Relaxed surfaces of BaPdCu (Imma)

Miller indices refer to the conventional cell with roughly a = 5.4 Å, b = 5.8 Å, c = 7.8 Å. A slab's termination, or an adsorbate's site, needn't be the most stable one. Unless it was free, the lattice is the bulk crystal's, which may come from another functional.

A (101) slab (12 Ba, 12 Cu and 12 Pd atoms), relaxed in r2SCAN+rVV10:
36
Lattice="5.7778 0 0 0 9.5667 0 0 0 29.1906" pbc="T T F"
Ba 1.444 0.629 7.449
Ba 4.333 6.518 8.287
Cu 4.333 0.843 8.815
Cu 4.333 3.028 9.459
Pd 0.082 8.952 10.066
Pd 2.807 8.952 10.066
Cu 1.444 6.877 10.314
Pd 2.9 4.813 10.468
Pd 5.766 4.813 10.468
Ba 1.444 2.25 10.884
Ba 4.333 7.092 12.015
Cu 1.444 8.68 12.415
Ba 4.333 0.92 12.501
Cu 4.333 3.996 12.561
Ba 1.444 5.341 13.221
Cu 1.444 0.785 14.278
Pd 0 3.064 14.595
Pd 2.889 3.064 14.595
Pd 0 7.847 14.595
Pd 2.889 7.847 14.595
Cu 4.333 5.342 14.912
Ba 4.333 0.787 15.97
Cu 1.444 2.131 16.63
Ba 1.444 5.208 16.69
Cu 4.333 7.014 16.776
Ba 1.444 8.602 17.176
Ba 4.333 3.877 18.306
Pd 0.012 1.314 18.722
Pd 2.877 1.314 18.722
Cu 4.333 8.817 18.876
Pd 2.971 6.742 19.124
Pd 5.696 6.742 19.124
Cu 1.444 3.099 19.732
Cu 1.444 5.284 20.376
Ba 1.444 9.176 20.903
Ba 4.333 5.499 21.742

A (101) slab (20 Ba, 20 Cu and 20 Pd atoms), relaxed in r2SCAN+rVV10:
60
Lattice="5.7778 0 0 0 9.5667 0 0 0 38.1176" pbc="T T F"
Ba 1.444 0.518 7.478
Ba 4.333 6.385 8.235
Cu 4.333 0.658 8.82
Cu 4.333 2.863 9.377
Pd 0.091 8.811 10.108
Pd 2.798 8.811 10.108
Cu 1.444 6.713 10.159
Pd 2.914 4.655 10.394
Pd 5.753 4.655 10.394
Ba 1.444 2.104 10.9
Ba 4.333 6.971 11.963
Cu 4.333 3.869 12.546
Cu 1.444 8.583 12.474
Ba 4.333 0.774 12.586
Ba 1.444 5.239 13.058
Cu 1.444 0.674 14.39
Pd 0.023 2.937 14.568
Pd 2.866 2.937 14.568
Pd 0.002 7.785 14.639
Pd 2.887 7.785 14.639
Cu 4.333 5.382 14.75
Ba 4.333 0.619 16.095
Ba 1.444 5.337 16.379
Cu 1.444 2.187 16.855
Cu 4.333 6.961 16.859
Ba 1.444 8.607 17.304
Ba 4.333 3.707 17.44
Cu 4.333 8.555 18.968
Pd 0 1.344 19.059
Pd 2.889 1.344 19.059
Cu 1.444 3.7 19.15
Pd 0 6.127 19.059
Pd 2.889 6.127 19.059
Ba 1.444 8.548 20.678
Ba 4.333 3.647 20.814
Cu 4.333 0.501 21.262
Cu 1.444 5.293 21.258
Ba 4.333 6.917 21.739
Ba 1.444 2.069 22.023
Cu 1.444 6.873 23.368
Pd 2.891 4.47 23.479
Pd 5.776 4.47 23.479
Pd 2.912 9.318 23.549
Pd 5.754 9.318 23.549
Cu 4.333 2.014 23.728
Ba 4.333 7.016 25.06
Ba 1.444 1.914 25.531
Cu 4.333 3.671 25.644
Cu 1.444 8.386 25.571
Ba 1.444 5.284 26.154
Ba 4.333 0.584 27.218
Pd 0.025 7.599 27.724
Pd 2.864 7.599 27.724
Pd 2.979 3.444 28.01
Pd 5.687 3.444 28.01
Cu 4.333 5.541 27.959
Cu 1.444 9.392 28.741
Cu 1.444 2.03 29.297
Ba 1.444 5.87 29.883
Ba 4.333 2.169 30.64

A (123) slab (24 Ba, 24 Cu and 24 Pd atoms), relaxed in r2SCAN+rVV10 with the first 26 atoms held:
72
Lattice="11.1761 0 0 2.2579 12.0632 0 0 0 26.78" pbc="T T F"
Cu 5.234 8.216 11.56
Cu 10.822 8.216 11.56
Ba 2.747 1.224 11.795
Ba 8.335 1.224 11.795
Pd 2.622 4.368 12.475
Pd 8.211 4.368 12.475
Pd 3.751 10.4 12.475
Cu 6.545 10.4 12.475
Pd 9.339 10.4 12.475
Cu 12.133 10.4 12.475
Ba 2.498 7.513 13.155
Ba 8.086 7.513 13.155
Cu 5.599 0.521 13.39
Cu 11.187 0.521 13.39
Ba 5.37 5.592 13.625
Ba 10.958 5.592 13.625
Cu 1.322 2.705 14.305
Pd 4.116 2.705 14.305
Cu 6.91 2.705 14.305
Pd 9.704 2.705 14.305
Pd 5.245 8.737 14.305
Pd 10.833 8.737 14.305
Ba 5.12 11.882 14.985
Ba 10.708 11.882 14.985
Cu 2.633 4.889 15.22
Cu 8.221 4.889 15.22
Ba 10.86 5.004 7.74
Ba 5.409 4.901 7.869
Cu 1.827 2.517 8.447
Ba 5.168 11.38 8.538
Pd 9.186 2.32 8.611
Ba 10.741 11.319 8.625
Cu 11.275 0.989 8.717
Cu 6.749 1.937 9.058
Pd 4.205 2.042 9.066
Pd 10.725 7.738 9.112
Pd 5.166 7.772 9.089
Ba 2.39 8.709 9.507
Ba 7.974 8.758 9.606
Cu 8.086 4.141 9.846
Cu 2.742 4.189 9.836
Pd 5.577 0.002 10.694
Cu 9.5 6.034 10.67
Pd 12.266 6.03 10.666
Cu 3.961 6.107 10.692
Pd 6.681 6.102 10.686
Pd 2.211 11.803 10.806
Ba 11.066 3.137 11.049
Ba 5.472 3.257 11.396
Ba 2.396 9.848 15.384
Ba 7.977 9.968 15.731
Pd 5.656 1.303 15.974
Pd 11.209 1.04 16.086
Cu 3.906 6.998 16.088
Pd 12.362 7.003 16.094
Pd 6.778 7.075 16.114
Cu 9.544 7.071 16.11
Cu 5.126 8.916 16.944
Cu 10.958 8.964 16.934
Ba 11.07 4.347 17.174
Ba 5.478 4.396 17.273
Pd 2.701 5.333 17.691
Pd 8.319 5.367 17.668
Pd 3.663 11.063 17.714
Cu 12.295 11.168 17.722
Cu 5.511 0.053 18.063
Ba 2.7 1.725 18.242
Ba 8.303 1.786 18.155
Pd 9.857 10.785 18.169
Cu 6.041 10.588 18.333
Ba 2.459 8.204 18.911
Ba 8.183 8.102 19.04

A (011) slab (12 Ba, 12 Cu and 12 Pd atoms), relaxed in r2SCAN+rVV10:
36
Lattice="5.588 0 0 0.3431 9.4724 0 0 0 29.7832" pbc="T T F"
Ba 2.964 0.832 7.829
Ba 0.275 6.131 8.227
Pd 0.2 0.125 8.717
Cu 5.534 2.122 10.057
Pd 1.523 4.093 10.223
Cu 4.194 4.065 10.25
Cu 3.016 6.186 10.299
Cu 1.814 8.256 10.317
Pd 4.417 8.304 10.255
Ba 2.708 1.491 11.54
Ba 5.711 6.237 12.037
Pd 5.571 3.117 12.55
Pd 2.967 7.815 12.694
Ba 5.788 9.463 13.064
Ba 2.825 4.596 13.166
Cu 1.292 2.236 14.81
Pd 4.067 2.22 14.807
Cu 5.556 4.623 14.892
Cu 2.933 9.36 14.892
Pd 1.457 7.026 14.977
Cu 4.231 7.01 14.973
Ba 2.699 4.651 16.618
Ba 5.666 9.257 16.719
Pd 2.556 1.431 17.089
Pd 5.541 6.129 17.233
Ba 5.401 3.01 17.746
Ba 2.816 7.756 18.243
Pd 1.106 0.943 19.528
Cu 3.71 0.991 19.466
Cu 2.508 3.06 19.485
Cu 1.329 5.182 19.533
Pd 4.001 5.154 19.56
Cu 5.578 7.125 19.726
Pd 5.324 9.122 21.067
Ba 5.248 3.116 21.556
Ba 2.56 8.415 21.954

A (011) slab (20 Ba, 20 Cu and 20 Pd atoms), relaxed in r2SCAN+rVV10:
60
Lattice="5.588 0 0 0.3431 9.4724 0 0 0 39.1053" pbc="T T F"
Ba 2.979 0.719 7.769
Ba 0.285 6.087 8.247
Pd 0.211 0.12 8.727
Cu 5.535 2.142 10.018
Pd 4.427 8.276 10.241
Pd 1.518 4.103 10.266
Cu 4.201 4.071 10.288
Cu 3.023 6.175 10.334
Cu 1.822 8.234 10.309
Ba 2.708 1.501 11.469
Ba 5.717 6.225 12.076
Pd 5.574 3.111 12.574
Pd 2.976 7.819 12.685
Ba 5.448 0.018 12.965
Ba 2.832 4.568 13.207
Cu 2.934 9.424 14.819
Cu 1.306 2.244 14.851
Pd 4.079 2.239 14.851
Pd 1.463 7.007 14.936
Cu 4.26 6.984 14.931
Cu 5.574 4.604 14.962
Ba 5.667 9.339 16.542
Ba 2.713 4.585 16.678
Pd 2.583 1.428 17.207
Pd 5.548 6.17 17.252
Ba 5.427 2.98 17.816
Ba 2.797 7.761 17.802
Pd 1.087 0.594 19.532
Cu 3.888 0.598 19.531
Cu 2.569 2.969 19.553
Cu 1.249 5.341 19.574
Pd 4.051 5.345 19.573
Cu 5.534 7.706 19.553
Ba 5.299 2.959 21.289
Ba 2.684 7.651 21.303
Pd 2.554 4.511 21.898
Pd 5.521 9.242 21.853
Ba 2.424 1.354 22.427
Ba 5.402 6.072 22.563
Cu 5.152 1.335 24.144
Cu 1.221 8.427 24.174
Pd 4.018 8.404 24.169
Pd 1.058 3.7 24.255
Cu 3.832 3.695 24.254
Cu 2.547 5.987 24.287
Ba 2.305 1.371 25.898
Ba 5.278 5.921 26.14
Pd 2.505 7.592 26.42
Pd 5.152 2.828 26.531
Ba 5.351 9.186 27.029
Ba 2.43 4.438 27.636
Pd 3.62 1.836 28.84
Cu 0.936 1.868 28.817
Cu 3.659 7.177 28.797
Cu 2.458 9.236 28.772
Pd 1.054 7.135 28.864
Cu 5.19 3.797 29.087
Pd 4.927 5.819 30.378
Ba 5.196 9.324 30.858
Ba 2.159 5.22 31.336

A (211) slab (20 Ba, 20 Cu and 20 Pd atoms), relaxed in r2SCAN+rVV10:
60
Lattice="9.7773 0 0 2.9486 10.7801 0 0 0 27.5039" pbc="T T F"
Ba 8.659 4.923 8.192
Ba 2.971 0.454 8.313
Pd 8.158 2.051 8.334
Ba 4.65 5.748 8.41
Ba 9.829 10.082 8.551
Cu 5.723 2.642 9.235
Cu 0.833 2.752 9.338
Cu 6.944 8.106 9.32
Pd 2.962 10.753 9.344
Pd 1.644 5.364 9.368
Cu 2.407 8.051 9.386
Pd 3.327 3.279 10.169
Pd 4.698 8.767 10.335
Ba 9.462 7.224 10.971
Ba 8.041 1.918 11.177
Pd 4.906 1.251 11.301
Cu 5.696 4.099 11.31
Pd 6.307 6.608 11.341
Cu 7.173 9.546 11.303
Cu 10.428 4.101 11.503
Cu 11.911 9.447 11.498
Ba 1.717 0.852 11.682
Ba 3.171 6.246 11.748
Pd 9.529 10.087 12.484
Pd 8.035 4.736 12.561
Ba 3.293 3.24 13.403
Ba 4.74 8.635 13.523
Cu 4.161 0.031 13.723
Cu 10.497 5.445 13.727
Pd 9.777 2.719 13.752
Cu 5.616 5.406 13.781
Pd 11.252 8.109 13.752
Cu 12.006 10.773 13.777
Ba 7.986 7.582 13.981
Ba 6.484 2.197 14.101
Pd 1.742 0.701 14.943
Pd 3.197 6.131 15.02
Ba 8.061 4.585 15.822
Ba 9.555 9.972 15.756
Cu 9.127 1.336 16.001
Cu 10.592 6.77 16.006
Cu 4.081 1.339 16.194
Pd 4.871 4.186 16.203
Cu 5.553 6.672 16.201
Pd 6.419 9.609 16.163
Ba 1.736 3.52 16.327
Ba 3.264 8.993 16.533
Pd 8.028 7.45 17.169
Pd 6.45 2.159 17.335
Pd 8.134 0.073 18.136
Cu 10.318 8.167 18.118
Cu 8.944 2.686 18.166
Pd 9.763 5.465 18.16
Cu 5.782 8.112 18.183
Cu 4.054 2.796 18.269
Ba 2.897 6.136 18.953
Ba 8.076 10.469 19.093
Pd 1.62 3.387 19.17
Ba 6.806 4.984 19.191
Ba 1.118 0.515 19.312

A (013) slab (20 Ba, 20 Cu and 20 Pd atoms), relaxed in r2SCAN+rVV10:
60
Lattice="9.8991 0 0 -2.9608 10.4149 0 0 0 27.7653" pbc="T T F"
Ba 0.188 8.329 7.917
Pd 3.865 1.071 8.177
Ba 7.197 2.059 8.273
Ba 6.079 7.354 8.481
Ba 1.187 3.124 8.569
Pd 9.864 0.006 9.331
Cu 4.262 3.15 9.341
Pd 8.413 5.206 9.303
Cu 2.36 9.99 9.38
Cu 3.624 5.425 9.454
Cu 3.022 7.743 9.463
Pd 6.019 4.623 10.423
Pd 4.61 9.662 10.48
Ba 2.43 0.492 10.876
Ba 0.844 5.979 11.005
Cu 9.032 1.308 11.382
Cu 8.34 3.692 11.395
Cu 7.585 6.475 11.477
Cu 6.921 8.842 11.473
Pd 3.265 3.827 11.594
Ba 5.743 1.647 11.683
Pd 1.897 8.896 11.689
Ba 4.343 6.863 11.985
Pd 0.823 3.043 12.511
Pd -0.607 8.25 12.728
Ba 5.808 4.439 13.676
Ba 4.308 9.699 13.739
Cu 3.237 2.336 13.779
Pd 8.17 2.336 13.793
Cu 2.511 4.935 13.883
Cu 1.031 10.143 13.883
Ba 0.714 0.171 14.026
Cu 1.785 7.534 13.986
Pd 6.752 7.534 13.972
Ba -0.785 5.431 14.089
Pd 5.629 1.62 15.038
Pd 4.199 6.827 15.255
Ba 0.68 3.007 15.78
Pd 3.125 0.974 16.076
Ba -0.721 8.224 16.082
Pd 1.757 6.043 16.171
Cu 8 1.028 16.292
Cu 7.337 3.395 16.289
Cu 6.581 6.178 16.37
Cu 5.889 8.563 16.383
Ba 4.178 3.891 16.76
Ba 2.592 9.378 16.889
Pd 0.412 0.208 17.285
Pd -0.997 5.248 17.342
Cu 2 2.127 18.302
Cu 1.398 4.445 18.311
Cu 0.76 6.721 18.424
Pd 5.057 9.864 18.434
Cu -0.298 10.295 18.385
Pd 6.508 4.664 18.462
Ba 3.835 6.746 19.197
Ba 8.842 2.516 19.284
Ba -2.174 7.811 19.493
Pd 1.157 8.799 19.588
Ba 4.834 1.541 19.848

A (120) slab (18 Ba, 18 Cu and 18 Pd atoms), relaxed in r2SCAN+rVV10 with the first 20 atoms held:
54
Lattice="7.8875 0 0 0 12.2727 0 0 0 27.2693" pbc="T T F"
Cu 5.916 5.622 11.723
Cu 1.972 11.759 11.723
Pd 0 1.36 12.36
Ba 0.977 4.428 12.36
Pd 0 7.496 12.36
Ba 6.911 10.565 12.36
Cu 5.916 3.234 12.997
Cu 1.972 9.371 12.997
Ba 2.967 2.04 13.635
Pd 3.944 5.108 13.635
Ba 4.92 8.176 13.635
Pd 3.944 11.245 13.635
Cu 5.916 0.846 14.272
Cu 1.972 6.982 14.272
Pd 0 2.72 14.909
Ba 6.911 5.788 14.909
Pd 0 8.856 14.909
Ba 0.977 11.925 14.909
Cu 1.972 4.594 15.546
Cu 5.916 10.731 15.546
Ba 0.364 2.356 7.901
Ba 7.521 8.437 8.021
Cu 5.674 0.587 8.242
Ba 5.035 5.008 8.517
Ba 2.812 11.293 8.487
Pd 3.628 2.234 8.779
Pd 4.569 8.599 8.802
Cu 5.865 10.69 9.407
Cu 1.965 4.209 9.553
Pd 0.023 12.238 9.83
Pd 7.775 5.856 9.886
Cu 1.868 1.743 10.561
Cu 6.029 7.801 10.623
Ba 2.631 7.247 10.703
Ba 5.123 1.048 11.038
Pd 3.955 3.933 11.183
Pd 3.922 10.069 11.153
Pd 3.955 0.147 16.086
Pd 3.922 6.284 16.116
Ba 5.123 3.032 16.232
Cu 6.029 8.552 16.646
Ba 2.631 9.106 16.566
Cu 1.868 2.338 16.708
Pd 0.023 4.115 17.439
Pd 7.775 10.497 17.383
Cu 1.965 12.143 17.717
Cu 5.865 5.663 17.863
Pd 3.628 1.846 18.49
Pd 4.569 7.754 18.467
Ba 2.812 5.06 18.782
Ba 5.035 11.345 18.753
Cu 5.674 3.493 19.027
Ba 7.521 7.916 19.249
Ba 0.364 1.724 19.368

A (121) slab (20 Ba, 20 Cu and 20 Pd atoms), relaxed in r2SCAN+rVV10:
60
Lattice="9.4786 0 0 3.1174 10.7325 0 0 0 27.9263" pbc="T T F"
Ba 8.586 0.944 7.498
Ba 5.369 7.174 8.286
Cu 10.59 8.837 8.378
Ba 4.418 1.597 8.567
Ba 9.041 6.025 8.823
Pd 1.256 1.214 9.341
Pd 6.261 4.174 9.292
Pd 2.504 6.747 9.339
Pd 8.109 9.288 9.26
Cu 1.893 3.85 9.393
Cu 3.345 9.465 9.393
Cu 5.754 9.926 10.276
Cu 4.001 4.684 10.39
Ba 8.464 2.932 10.912
Ba 10.218 8.724 11.237
Cu 4.748 0.069 11.545
Cu 6.37 5.446 11.496
Pd 7.1 7.95 11.451
Pd 5.421 2.652 11.553
Pd 10.969 5.351 11.559
Pd 9.447 0.073 11.665
Ba 3.994 7.548 11.808
Ba 2.329 2.208 11.902
Cu 8.643 5.997 12.61
Cu 7.03 0.701 12.815
Ba 5.425 9.972 13.659
Ba 3.808 4.586 13.751
Pd 6.221 6.747 13.932
Cu 10.937 6.718 13.917
Pd 4.614 1.387 13.995
Cu 9.377 1.416 14.01
Pd 10.157 4.067 13.963
Pd 11.716 9.433 13.963
Ba 7.027 3.547 14.175
Ba 8.528 8.894 14.268
Cu 3.805 7.432 15.111
Cu 2.192 2.137 15.316
Ba 8.506 5.925 16.024
Ba 6.841 0.586 16.119
Pd 10.867 8.061 16.261
Cu 4.465 2.687 16.43
Pd 9.345 2.783 16.368
Pd 5.414 5.482 16.373
Cu 6.087 8.065 16.382
Pd 3.735 0.183 16.476
Ba 3.735 10.142 16.689
Ba 2.371 5.201 17.014
Cu 6.834 3.45 17.536
Cu 8.198 8.94 17.651
Cu 8.942 4.284 18.533
Cu 10.608 9.401 18.534
Pd 8.331 1.386 18.587
Pd 4.574 3.96 18.634
Pd 9.579 6.92 18.585
Pd 5.844 9.578 18.667
Ba 1.794 2.108 19.103
Ba 6.417 6.536 19.36
Cu 3.362 10.029 19.549
Ba 5.466 0.96 19.64
Ba 2.249 7.189 20.429

A (102) slab (14 Ba, 14 Cu and 14 Pd atoms), relaxed in r2SCAN+rVV10 with the first 16 atoms held:
42
Lattice="5.7778 0 0 0 13.3958 0 0 0 26.9567" pbc="T T F"
Cu 1.444 2.121 11.885
Ba 1.444 7.139 11.892
Cu 4.333 8.819 11.885
Ba 1.444 10.499 11.877
Pd 0 13.262 12.681
Pd 2.889 13.262 12.681
Ba 4.333 2.629 13.486
Cu 1.444 4.309 13.478
Ba 4.333 5.989 13.471
Cu 4.333 11.007 13.478
Pd 0 8.752 14.275
Pd 2.889 8.752 14.275
Ba 1.444 1.479 15.065
Cu 1.444 6.497 15.072
Ba 1.444 11.515 15.08
Cu 4.333 13.195 15.072
Ba 4.334 10.804 8.055
Ba 1.444 2.287 8.181
Ba 1.445 6.139 8.273
Cu 1.445 9.893 8.543
Pd 1.445 12.37 8.533
Cu 4.333 4.038 9.002
Pd 3.005 8.377 9.728
Pd 5.662 8.377 9.728
Ba 4.333 0.938 10.166
Cu 4.334 6.179 10.215
Cu 1.444 0.093 10.631
Pd 0.076 4.157 11.049
Pd 2.814 4.157 11.049
Pd 0.076 4.46 15.908
Pd 2.814 4.46 15.908
Cu 1.444 8.525 16.326
Cu 4.334 2.439 16.742
Ba 4.333 7.679 16.791
Pd 3.005 0.241 17.228
Pd 5.662 0.241 17.228
Cu 4.333 4.579 17.955
Pd 1.445 9.643 18.424
Cu 1.445 12.12 18.413
Ba 1.445 2.479 18.684
Ba 1.444 6.331 18.775
Ba 4.334 11.209 18.901

A (103) slab (20 Ba, 20 Cu and 20 Pd atoms), relaxed in r2SCAN+rVV10:
60
Lattice="9.4786 0 0 3.522 11.0059 0 0 0 27.6251" pbc="T T F"
Ba 2.791 3.739 8.236
Ba 9.912 10.229 8.341
Cu 6.988 2.293 8.39
Ba 4.295 9.265 8.363
Ba 8.519 5.024 8.619
Cu 9.323 1.586 9.19
Cu 11.452 6.968 9.272
Pd 4.652 1.502 9.401
Pd 5.636 4.32 9.401
Pd 6.351 7.069 9.454
Pd 7.153 9.923 9.486
Cu 2.087 0.925 10.106
Cu 4.052 6.258 10.311
Ba 9.006 7.786 11.049
Ba 7.228 2.202 11.265
Pd 10.256 2.886 11.315
Pd 12.88 10.98 11.334
Pd 11.14 5.464 11.357
Pd 12.085 8.357 11.376
Cu 6.592 5.491 11.556
Cu 8.418 10.955 11.554
Ba 3.92 3.302 11.701
Ba 5.671 8.791 11.784
Cu 8.821 4.783 12.551
Cu 10.628 10.246 12.602
Ba 2.326 0.783 13.396
Ba 4.106 6.256 13.558
Pd 5.519 1.267 13.813
Cu 1.645 4.006 13.777
Pd 6.377 4.038 13.835
Pd 7.28 6.77 13.813
Cu 3.436 9.534 13.848
Pd 8.183 9.502 13.79
Ba 10.453 7.285 14.067
Ba 8.711 1.752 14.229
Cu 3.931 3.295 15.023
Cu 5.738 8.757 15.074
Ba 8.888 4.749 15.842
Ba 10.64 10.238 15.924
Cu 6.141 2.585 16.071
Cu 7.968 8.049 16.069
Pd 2.474 5.183 16.249
Pd 1.679 2.561 16.291
Pd 3.419 8.077 16.268
Pd 4.303 10.654 16.31
Ba 3.81 0.333 16.36
Ba 5.553 5.754 16.576
Cu 10.507 7.282 17.314
Cu 8.95 1.61 17.519
Pd 7.406 3.617 18.139
Pd 6.385 1.032 18.224
Pd 8.209 6.471 18.171
Pd 8.923 9.22 18.224
Cu 1.715 0.949 18.435
Cu 3.108 6.572 18.353
Ba 6.04 8.516 19.007
Cu 4.049 0.242 19.235
Ba 4.647 3.311 19.284
Ba 10.264 4.275 19.262
Ba 11.769 9.801 19.389

A (130) slab (24 Ba, 24 Cu and 24 Pd atoms), relaxed in r2SCAN+rVV10 with the first 28 atoms held:
72
Lattice="9.4786 0 0 2.9151 14.3447 0 0 0 26.6872" pbc="T T F"
Pd 4.638 2.122 11.529
Cu 9.377 2.122 11.529
Cu 6.096 9.295 11.529
Pd 10.835 9.295 11.529
Ba 8.482 7.144 11.983
Ba 5.2 14.316 11.983
Cu 2.218 3.183 12.436
Pd 5.316 6.769 12.436
Cu 8.415 10.356 12.436
Pd 11.513 13.942 12.436
Ba 2.151 6.395 12.89
Ba 8.348 13.567 12.89
Cu 4.537 4.244 13.344
Pd 9.276 4.244 13.344
Pd 5.995 11.417 13.344
Cu 10.734 11.417 13.344
Ba 6.923 2.094 13.797
Ba 3.642 9.266 13.797
Pd 3.758 1.719 14.251
Cu 6.856 5.306 14.251
Pd 9.955 8.892 14.251
Cu 3.574 12.478 14.251
Ba 0.592 1.345 14.705
Ba 6.789 8.517 14.705
Pd 4.436 6.367 15.158
Cu 9.175 6.367 15.158
Cu 5.893 13.539 15.158
Pd 10.633 13.539 15.158
Ba 9.954 8.088 7.375
Ba 8.391 2.44 8.018
Ba 4.335 5.969 8.199
Pd 1.287 5.314 8.304
Ba 5.814 10.045 8.265
Cu 3.274 12.144 8.354
Pd 5.639 2.161 9.017
Pd 2.603 9.594 8.991
Ba 2.562 2.449 9.099
Cu 8.482 5.987 9.129
Cu 5.337 13.295 9.152
Ba 9.78 11.965 9.584
Pd 0.048 0.02 9.798
Pd 6.381 7.363 9.819
Cu 7.573 14.287 9.897
Cu 1.757 7.212 9.957
Cu 3.985 8.165 10.643
Cu 7.151 0.898 10.673
Pd 10.059 4.467 10.722
Pd 6.853 11.766 10.694
Ba 6.654 4.31 10.952
Ba 3.619 11.422 11.151
Ba 2.173 4.239 15.536
Ba 8.617 11.351 15.736
Cu 5.205 0.418 16.015
Pd 8.418 3.895 15.993
Cu 1.807 7.497 16.044
Pd 5.212 11.194 15.965
Cu 4.035 8.45 16.73
Cu 7.698 1.375 16.79
Pd 2.83 1.297 16.889
Pd 8.89 8.299 16.868
Ba 5.491 3.697 17.103
Cu 9.934 2.366 17.535
Cu 6.789 9.675 17.558
Ba 3.23 13.213 17.589
Pd 3.189 6.067 17.696
Pd 9.632 13.5 17.67
Cu 2.518 3.517 18.333
Ba 9.457 5.616 18.422
Pd 4.506 10.347 18.383
Ba 10.936 9.692 18.488
Ba 6.88 13.221 18.669
Ba 5.317 7.573 19.312

A (114) slab (24 Ba, 24 Cu and 24 Pd atoms), relaxed in r2SCAN+rVV10 with the first 28 atoms held:
72
Lattice="9.8991 0 0 2.7428 14.1264 0 0 0 26.3858" pbc="T T F"
Cu 1.589 2.736 11.429
Pd 6.539 2.736 11.429
Pd 2.961 9.799 11.429
Cu 7.91 9.799 11.429
Ba 8.933 4.842 11.878
Ba 5.355 11.905 11.878
Pd 9.068 1.654 12.311
Cu 2.33 5.185 12.311
Pd 5.49 8.717 12.311
Cu 8.651 12.249 12.311
Ba 5.625 5.529 12.744
Ba 11.946 12.592 12.744
Pd 1.698 0.572 13.193
Cu 6.648 0.572 13.193
Cu 3.07 7.635 13.193
Pd 8.019 7.635 13.193
Ba 4.092 2.678 13.642
Ba 10.413 9.741 13.642
Cu 7.388 3.022 14.075
Pd 10.549 6.553 14.075
Cu 3.81 10.085 14.075
Pd 6.97 13.616 14.075
Ba 0.785 3.365 14.508
Ba 7.106 10.429 14.508
Pd 3.179 5.471 14.957
Cu 8.128 5.471 14.957
Cu 4.55 12.535 14.957
Pd 9.5 12.535 14.957
Ba 4.147 11.297 7.354
Ba 2.684 2.373 8.049
Ba 8.4 9.139 8.216
Cu 11.034 7.148 8.328
Pd 2.882 13.989 8.41
Ba 9.799 13.335 8.536
Ba 8.806 2.744 8.937
Cu 11.721 9.556 8.993
Cu 5.654 2.831 9.061
Pd 8.763 6.08 9.134
Pd 5.362 13.264 9.16
Ba 4.131 7.197 9.563
Pd 1.448 4.91 9.79
Cu 2.575 11.848 9.817
Cu 6.481 5.001 9.852
Pd 7.619 11.794 9.851
Pd 3.911 3.966 10.578
Pd 10.143 10.879 10.569
Cu 0.925 0.513 10.683
Cu 7.198 7.428 10.715
Ba 4.412 0.66 10.937
Ba 10.542 7.707 11.094
Ba 9.075 0.5 15.292
Ba 5.305 7.547 15.449
Cu 2.52 0.779 15.671
Cu 8.793 7.694 15.702
Pd 5.806 4.241 15.808
Pd 2.318 11.455 15.816
Cu 3.236 3.206 16.534
Pd 4.842 10.54 16.535
Pd 8.27 3.297 16.596
Cu 9.886 10.485 16.569
Ba 5.586 1.01 16.823
Pd 7.098 9.07 17.226
Pd 0.955 2.127 17.252
Cu 4.064 5.376 17.325
Ba 10.811 5.463 17.449
Cu 10.639 12.778 17.393
Ba 2.661 8.999 17.85
Pd 9.578 8.344 17.976
Cu 8.582 1.059 18.058
Ba 4.06 13.194 18.17
Ba 7.034 5.834 18.337
Ba 8.313 11.037 19.032

A (123) slab (12 Ba, 12 Cu and 12 Pd atoms), relaxed in r2SCAN+rVV10 with the first 14 atoms held:
36
Lattice="5.588 0 0 2.2579 12.0632 0 0 0 26.5448" pbc="T T F"
Ba 5.463 3.145 11.325
Cu 5.234 8.216 11.56
Ba 2.747 1.224 11.795
Pd 2.622 4.368 12.475
Pd 3.751 10.4 12.475
Cu 6.545 10.4 12.475
Ba 2.498 7.513 13.155
Cu 5.599 0.521 13.39
Ba 5.37 5.592 13.625
Cu 1.322 2.705 14.305
Pd 4.116 2.705 14.305
Pd 5.245 8.737 14.305
Ba 5.12 11.882 14.985
Cu 2.633 4.889 15.22
Ba 5.485 5.315 7.783
Ba 5.263 11.768 8.044
Cu 1.573 2.712 8.521
Pd 4.124 2.712 8.579
Cu 0.187 0.87 8.794
Pd 5.217 7.963 9.099
Ba 2.448 9.004 9.581
Cu 2.679 4.332 9.872
Cu 3.997 6.191 10.675
Pd 6.693 6.166 10.702
Pd 7.773 11.894 10.926
Ba 2.424 9.941 15.413
Pd 5.619 1.132 16.064
Pd 6.768 7.25 16.147
Cu 4.013 7.279 16.15
Cu 5.314 9.261 17.021
Ba 2.761 2.219 17.535
Pd 2.765 5.63 17.622
Ba 5.532 4.936 17.747
Pd 3.815 11.306 17.705
Cu 6.623 11.372 17.689
Ba 2.564 8.606 18.942
